Relaxed point defects in TaN3GaNa (P63mc)

Each is one defect in a periodic cell, named by the atoms that it adds and removes. Nearby atoms may have rearranged, and its site needn't be the most stable one. Unless it was free, the lattice is the bulk crystal's, which may come from another functional.

One interstitial He atom (Ga14HeN42Na14Ta14), relaxed in r2SCAN with the lattice free:
85
Lattice="7.8591 -2.72 0.0008 1.5664 -8.1758 -0.0002 -0.002 -0.0007 -16.7469" pbc="T T T"
Ta 1.563 -8.075 -16.586
Ta 4.705 -8.067 -16.575
Ta 7.844 -8.07 -16.582
Ta 3.132 -5.344 -16.586
Ta 6.278 -5.341 -16.583
Ta 1.564 -2.623 -16.589
Ta 4.71 -2.622 -16.595
N 6.281 -9.1 -15.503
N 1.555 -6.375 -15.491
N 4.699 -6.363 -15.502
N 7.844 -6.372 -15.49
N 3.127 -3.65 -15.49
N 6.274 -3.647 -15.488
N 1.549 -0.928 -15.503
Ga 6.274 -9.095 -13.489
Ga 1.552 -6.368 -13.481
Ga 4.699 -6.362 -13.486
Ga 7.844 -6.365 -13.478
Ga 3.128 -3.645 -13.482
Ga 6.272 -3.64 -13.471
Ga 1.553 -0.92 -13.487
N 4.697 -8.185 -12.947
N 7.841 -8.183 -12.828
N 3.125 -5.459 -12.83
N 6.271 -5.458 -12.828
N 1.555 -2.736 -12.832
N 4.699 -2.734 -12.83
N 7.843 -2.729 -12.83
Na 7.822 -10.002 -11.081
Na 3.022 -7.214 -11.096
Na 6.352 -7.232 -11.093
Na 4.709 -4.561 -11.084
Na 1.556 -4.55 -11.088
Na 7.85 -4.53 -11.092
Na 3.132 -1.938 -11.099
He 4.662 -8.195 -10.662
N 6.274 -9.091 -9.198
N 1.538 -6.373 -9.246
N 4.712 -6.357 -9.191
N 7.842 -6.366 -9.236
N 3.121 -3.66 -9.244
N 6.257 -3.647 -9.244
N 1.499 -0.953 -9.24
Ta 1.66 -8.165 -8.182
Ta 7.959 -8.158 -8.2
Ta 3.226 -5.374 -8.175
Ta 6.33 -5.393 -8.22
Ta 1.609 -2.679 -8.209
Ta 4.791 -2.648 -8.169
Ta 4.814 -8.114 -8.031
N 7.843 -10 -7.081
N 3.127 -7.295 -7.084
N 6.278 -7.263 -7.057
N 1.559 -4.563 -7.088
N 4.701 -4.543 -7.077
N 7.844 -4.545 -7.087
N 3.128 -1.825 -7.09
Ga 7.847 -9.999 -5.071
Ga 3.127 -7.275 -5.06
Ga 1.561 -4.552 -5.08
Ga 4.707 -4.549 -5.071
Ga 7.848 -4.548 -5.08
Ga 3.133 -1.831 -5.065
Ga 6.284 -7.268 -5.045
N 4.703 -8.186 -4.433
N 7.853 -8.184 -4.425
N 3.133 -5.459 -4.433
N 6.279 -5.453 -4.421
N 1.56 -2.737 -4.436
N 4.707 -2.732 -4.43
N 7.851 -2.733 -4.429
Na 6.274 -9.092 -2.704
Na 1.557 -6.365 -2.705
Na 4.703 -6.362 -2.701
Na 7.854 -6.359 -2.703
Na 3.133 -3.644 -2.709
Na 6.281 -3.639 -2.708
Na 1.561 -0.917 -2.706
N 7.848 -10.021 -0.898
N 3.132 -7.295 -0.892
N 6.273 -7.295 -0.892
N 1.56 -4.571 -0.895
N 4.704 -4.562 -0.895
N 7.845 -4.569 -0.896
N 3.134 -1.846 -0.894
